Relaxed surfaces of SrBa5Mg2Si4O16 (C2)

Miller indices refer to the conventional cell with roughly a = 9.7 Å, b = 5.6 Å, c = 14.5 Å, beta = 91.8°. A slab's termination, or an adsorbate's site, needn't be the most stable one. Unless it was free, the lattice is the bulk crystal's, which may come from another functional.

A (001) slab (5 Ba, 2 Mg, 16 O, 4 Si and 1 Sr atoms), relaxed in r2SCAN with the first 13 atoms held:
28
Lattice="5.6043 0 0 2.7852 4.8633 0 0 0 30.0554" pbc="T T F"
O 3.174 2.089 12.619
O 6.103 2.072 12.69
Ba 4.623 4.402 12.957
O 7.438 4.292 13.313
Si 1.846 2.654 13.439
O 1.976 1.984 14.902
Sr 4.386 1.191 15.153
O 4.897 3.677 15.404
Si 4.38 4.123 16.868
O 0.179 0.084 16.994
Ba 1.483 2.582 17.349
O 2.769 0.139 17.616
O 4.21 2.689 17.688
Ba 4.644 0.991 7.939
O 1.86 0.564 8.266
O 4.63 2.913 9.551
Si 4.637 4.543 9.625
Ba 1.841 2.682 10.275
O 0.484 0.148 10.449
O 3.216 0.13 10.461
Mg 4.65 0.949 11.792
Mg 4.255 0.952 18.9
O 5.98 1.64 19.708
O 7.29 3.966 19.716
O 2.934 1.715 20.3
Si 1.529 2.517 20.473
Ba 4.427 4.081 20.579
O 6.556 2.849 21.932

A (310) slab (20 Ba, 8 Mg, 64 O, 16 Si and 4 Sr atoms), relaxed in r2SCAN with the first 48 atoms held:
112
Lattice="9.7266 0 0 -0.2274 14.5119 0 0 0 27.0847" pbc="T T F"
O 6.446 7.557 11.893
O -0.11 7.058 12.031
O 1.724 12.028 11.957
Ba 6.695 12.368 12.022
Sr 3.45 0.054 12.059
Mg 3.468 10.932 12.051
Si 0.291 12.852 12.109
Ba 0.24 2.256 12.247
Mg 3.481 3.693 12.226
Ba 6.851 5.019 12.193
O 1.913 5.196 12.191
Si 0.298 5.507 12.172
Si 6.736 9.118 12.154
Ba 0.293 9.608 12.196
O 5.265 9.877 12.24
Si 6.852 1.775 12.279
O 5.214 1.901 12.269
Ba 3.69 7.316 12.262
O 7.523 0.316 12.446
O 0.739 14.329 12.585
O 9.142 12.136 13.307
O 9.376 4.864 13.546
O 7.558 9.468 13.535
O 4.334 12.764 13.502
O 7.421 2.631 13.583
O 2.575 2.563 13.711
O 4.524 4.792 13.669
O 2.728 9.841 13.695
O 1.592 7.633 14.694
O 4.763 7.134 14.832
O 6.597 12.104 14.758
Ba 1.842 12.444 14.823
Sr 8.323 0.13 14.86
Mg 8.341 11.008 14.852
Si 5.165 12.929 14.91
Ba 5.113 2.332 15.048
Mg 8.354 3.769 15.027
Ba 1.997 5.096 14.994
O 6.786 5.272 14.992
Si 5.171 5.584 14.973
Si 1.882 9.195 14.955
Ba 5.166 9.684 14.997
O 0.412 9.953 15.042
Si 1.998 1.851 15.08
O 0.36 1.977 15.07
Ba 8.563 7.392 15.064
O 2.669 0.392 15.247
O 5.612 14.405 15.386
O 4.489 12.321 7.942
O 4.615 4.764 8.086
O 2.583 9.712 8.088
O 2.466 2.538 8.18
Ba 4.917 9.617 8.889
Ba 2.155 12.293 8.915
Ba 4.874 2.326 9.015
Ba 2.283 5.083 9.074
O 5.656 7.122 9.062
Si 5.478 5.519 9.211
O 1.302 7.53 9.223
Si 5.359 12.844 9.173
O 7.003 4.848 9.333
Si 1.701 9.099 9.283
O 6.821 12.036 9.252
O 5.758 14.426 9.307
Si 1.742 1.828 9.418
O 0.104 2.198 9.446
O 0.286 9.991 9.422
O 1.907 0.229 9.6
Mg 8.429 3.584 9.713
Ba 8.375 7.302 9.688
Mg 8.436 11.071 9.724
Sr 8.357 0.161 9.77
O 4.443 12.399 10.533
O 4.647 5.087 10.645
O 2.624 9.433 10.668
O 9.161 12.662 10.718
O 2.513 2.516 10.766
O 7.434 2.384 10.873
O 9.394 4.765 10.854
O 7.598 9.735 10.893
O 4.273 12.276 16.115
O 2.705 9.523 16.329
O 2.533 2.698 16.368
O 4.512 5.023 16.357
O 9.357 12.94 16.386
O 9.467 4.937 16.484
O 7.45 9.706 16.488
O 7.355 2.261 16.563
Mg 3.481 11.021 17.341
Sr 3.727 0.11 17.455
Mg 3.546 3.799 17.529
Ba 3.613 7.373 17.486
O 0.56 7.236 17.617
O 1.929 12.137 17.615
O 4.968 2.526 17.835
O 2.124 5.114 17.845
Si 0.538 5.626 17.834
O 6.254 7.626 17.755
O 5.075 9.991 17.788
Si 0.542 13.06 17.812
Si 6.561 9.225 17.86
Si 6.501 1.877 18.001
O 1.277 0.064 18.088
Ba 0.026 2.367 18.091
Ba 7 12.447 18.11
O 6.245 0.292 18.224
Ba 0.027 9.786 18.151
Ba 7.107 5.112 18.265
O 9.345 12.335 18.915
O 7.367 2.662 19.104
O 9.454 5.011 19.068
O 7.427 9.795 19.076

A (010) slab (20 Ba, 8 Mg, 64 O, 16 Si and 4 Sr atoms), relaxed in r2SCAN with the first 46 atoms held:
112
Lattice="9.6972 0 0 -0.4562 14.5065 0 0 0 26.9977" pbc="T T F"
O 2.933 7.002 11.668
O 6.308 7.504 11.668
Sr 0 0 11.863
Ba 3.034 2.196 12.014
O 7.77 2.463 11.962
Mg 9.482 3.633 12.022
Mg -0.241 10.874 12.022
O 1.471 12.043 11.962
Ba 6.207 12.31 12.014
Si 6.313 1.714 12.134
Ba 6.31 4.96 12.134
Si 3.051 5.448 12.071
Si 6.19 9.058 12.071
Ba 2.931 9.547 12.134
Si 2.928 12.792 12.134
O 1.552 4.768 12.185
O 7.689 9.739 12.185
Ba -0.228 7.253 12.271
O 6.537 0.251 12.779
O 2.704 14.255 12.779
O 5.447 2.534 13.289
O 3.794 11.972 13.289
O 0.654 1.841 13.521
O 3.846 5.136 13.476
O 5.395 9.37 13.476
O 8.587 12.666 13.521
O 8.725 4.692 13.66
O 0.516 9.814 13.66
O 7.781 7.002 14.479
O 1.46 7.504 14.479
Sr 4.849 0 14.673
Ba 7.882 2.196 14.825
O 2.922 2.463 14.772
Mg 4.633 3.633 14.833
Mg 4.608 10.874 14.833
O 6.319 12.043 14.772
Ba 1.359 12.31 14.825
Si 1.464 1.714 14.945
Ba 1.462 4.96 14.945
Si 7.899 5.448 14.881
Si 1.342 9.058 14.881
Ba 7.779 9.547 14.945
Si 7.777 12.792 14.945
O 6.401 4.768 14.996
O 2.84 9.739 14.996
Ba 4.62 7.253 15.082
O 0.858 1.743 7.882
O 8.383 12.764 7.882
O 8.679 4.688 8.082
O 0.562 9.818 8.082
Ba 8.295 2.169 8.735
Ba 0.946 12.338 8.735
O 7.339 6.963 8.94
O 1.902 7.544 8.94
Ba 1.262 5.052 9.045
Ba 7.979 9.455 9.045
O 3.142 2.625 9.065
O 6.099 11.881 9.065
Si 1.775 1.69 9.177
Si 7.729 5.408 9.176
Si 1.512 9.099 9.176
Si 7.466 12.816 9.177
O 6.315 4.538 9.334
O 2.926 9.969 9.334
Sr 4.849 0 9.43
Ba 4.62 7.253 9.599
O 2.312 0.222 9.679
Mg 4.759 3.479 9.666
Mg 4.482 11.028 9.666
O 6.929 14.285 9.679
O 0.795 2.296 10.439
O 8.446 12.211 10.439
O 8.611 5.175 10.614
O 0.63 9.332 10.614
O 5.455 1.899 10.73
O 3.786 12.607 10.73
O 3.898 4.749 10.843
O 5.343 9.757 10.843
O 1.613 0.196 15.411
O 7.628 14.311 15.411
O 0.607 2.461 16.123
O 8.634 12.046 16.123
O 8.719 5.19 16.27
O 0.522 9.317 16.27
O 5.709 1.715 16.425
O 3.721 4.877 16.436
O 5.52 9.629 16.436
O 3.532 12.792 16.425
Sr 0 0 17.32
Mg 9.492 3.706 17.33
Mg -0.251 10.801 17.33
O 2.598 7.059 17.542
O 6.643 7.447 17.542
O 7.91 2.705 17.624
Ba -0.228 7.253 17.61
O 1.331 11.802 17.624
O 1.337 4.773 17.785
Si 2.853 5.463 17.787
Si 6.388 9.044 17.787
O 7.904 9.733 17.785
Si 6.633 1.659 17.856
Si 2.608 12.847 17.856
Ba 3.375 2.174 18.042
Ba 5.866 12.332 18.042
Ba 6.041 4.884 18.137
Ba 3.2 9.623 18.137
O 7.261 0.203 18.191
O 1.98 14.303 18.191
O 5.656 2.351 18.94
O 3.585 12.155 18.94
O 3.719 4.948 19.023
O 5.522 9.559 19.023
